Relaxed surfaces of MnInHf2 (P4/mmm)

Miller indices refer to the conventional cell with roughly a = 3.2 Å, c = 7.4 Å. A slab's termination, or an adsorbate's site, needn't be the most stable one. Unless it was free, the lattice is the bulk crystal's, which may come from another functional.

A (001) slab (4 Hf, 2 In and 2 Mn atoms), relaxed in r2SCAN with the first 3 atoms held:
8
Lattice="3.2145 0 0 0 3.2145 0 0 0 27.252" pbc="T T F"
Mn 0 0 11.082
Hf 1.607 1.607 12.587
In 0 0 14.665
In 0 0 7.536
Hf 1.607 1.607 9.561
Hf 1.607 1.607 16.742
Mn 0 0 18.31
Hf 1.607 1.607 19.706

A (103) slab (24 Hf, 12 In and 12 Mn atoms, net moment 2.8 μB), relaxed in r2SCAN:
48
Lattice="3.2145 0 0 0 24.0274 0 0 0 26.5021" pbc="T T F"
In 0 2.845 7.684
Hf 1.607 5.443 8.039
Mn 0 18.769 8
Hf 1.607 16.351 8.327
Hf 1.607 8.907 8.589
Hf 1.607 21.227 8.637
In 0 23.778 8.837
In 0 11.585 8.964
Mn 0 7.019 9.181
Hf 1.607 2.079 10.189
Hf 1.607 14.072 10.191
Mn 0 4.475 10.266
Hf 1.607 18.53 10.332
Mn 0 16.316 10.401
Hf 1.607 6.66 11.127
In 0 21.104 11.138
In 0 9.198 11.183
Hf 1.607 23.64 11.916
Hf 1.607 11.65 11.955
Mn 0 1.732 12.356
Mn 0 13.775 12.403
Hf 1.607 15.92 12.624
Hf 1.607 3.811 12.727
In 0 18.517 12.861
In 0 6.315 13.641
Hf 1.607 21.021 13.775
Hf 1.607 8.912 13.878
Mn 0 11.057 14.1
Mn 0 23.099 14.146
Hf 1.607 13.181 14.547
Hf 1.607 1.191 14.586
In 0 15.634 15.319
In 0 3.728 15.364
Hf 1.607 18.172 15.375
Mn 0 8.515 16.101
Hf 1.607 6.302 16.17
Mn 0 20.357 16.236
Hf 1.607 10.76 16.311
Hf 1.607 22.753 16.313
Mn 0 17.813 17.321
In 0 13.246 17.538
In 0 1.053 17.665
Hf 1.607 3.605 17.865
Hf 1.607 15.924 17.913
Hf 1.607 8.481 18.175
Mn 0 6.063 18.502
Hf 1.607 19.389 18.463
In 0 21.987 18.819

A (102) slab (20 Hf, 10 In and 10 Mn atoms), relaxed in r2SCAN:
40
Lattice="3.2145 0 0 0 19.2523 0 0 0 24.9519" pbc="T T F"
In 0 7.081 7.154
In 0 16.707 7.154
Hf 1.607 4.601 7.546
Hf 1.607 14.227 7.546
Mn 0 2.232 7.594
Mn 0 11.858 7.594
Hf 1.607 9.529 7.986
Hf 1.607 19.156 7.986
Hf 1.607 2.248 9.936
Hf 1.607 11.874 9.936
In 0 4.868 10.044
In 0 14.494 10.044
Mn 0 0.085 10.144
Mn 0 9.712 10.144
Hf 1.607 7.492 10.192
Hf 1.607 17.119 10.192
Hf 1.607 0.025 12.316
Hf 1.607 9.652 12.316
In 0 2.666 12.476
Mn 0 7.479 12.476
In 0 12.292 12.476
Mn 0 17.105 12.476
Hf 1.607 5.307 12.636
Hf 1.607 14.933 12.636
Mn 0 5.247 14.808
Hf 1.607 7.466 14.76
Mn 0 14.873 14.808
Hf 1.607 17.092 14.76
In 0 0.464 14.908
In 0 10.09 14.908
Hf 1.607 3.084 15.016
Hf 1.607 12.71 15.016
Hf 1.607 5.429 16.966
Hf 1.607 15.055 16.966
Hf 1.607 0.731 17.406
Mn 0 3.101 17.358
Hf 1.607 10.358 17.406
Mn 0 12.727 17.358
In 0 7.878 17.798
In 0 17.504 17.798
